Relaxed point defects in Ta5P4 (I4/m)

Each is one defect in a periodic cell, named by the atoms that it adds and removes. Nearby atoms may have rearranged, and its site needn't be the most stable one. Unless it was free, the lattice is the bulk crystal's, which may come from another functional.

One interstitial He atom (HeP8Ta10), relaxed in r2SCAN with the lattice free:
19
Lattice="-0.0019 0.0001 6.7666 4.8827 -4.803 1.6903 9.7848 0.0175 -3.386" pbc="T T T"
Ta 11.026 -1.949 -1.683
Ta 7.855 -1.269 -1.691
P 9.218 -2.646 -0.007
P 2.56 -0.613 0.008
He 4.9 -0.023 -0.003
Ta 9.81 -0.014 -0.002
P 12.123 -4.237 1.68
P 5.465 -2.205 1.695
Ta 11.04 -1.93 1.68
Ta 7.858 -1.273 1.684
Ta 6.828 -3.581 3.379
Ta 3.657 -2.901 3.371
P 9.212 -2.642 3.385
P 2.655 -0.585 3.379
Ta 9.774 -0.015 3.38
P 12.026 -4.265 5.075
P 5.469 -2.208 5.069
Ta 6.824 -3.577 6.77
Ta 3.641 -2.92 6.774
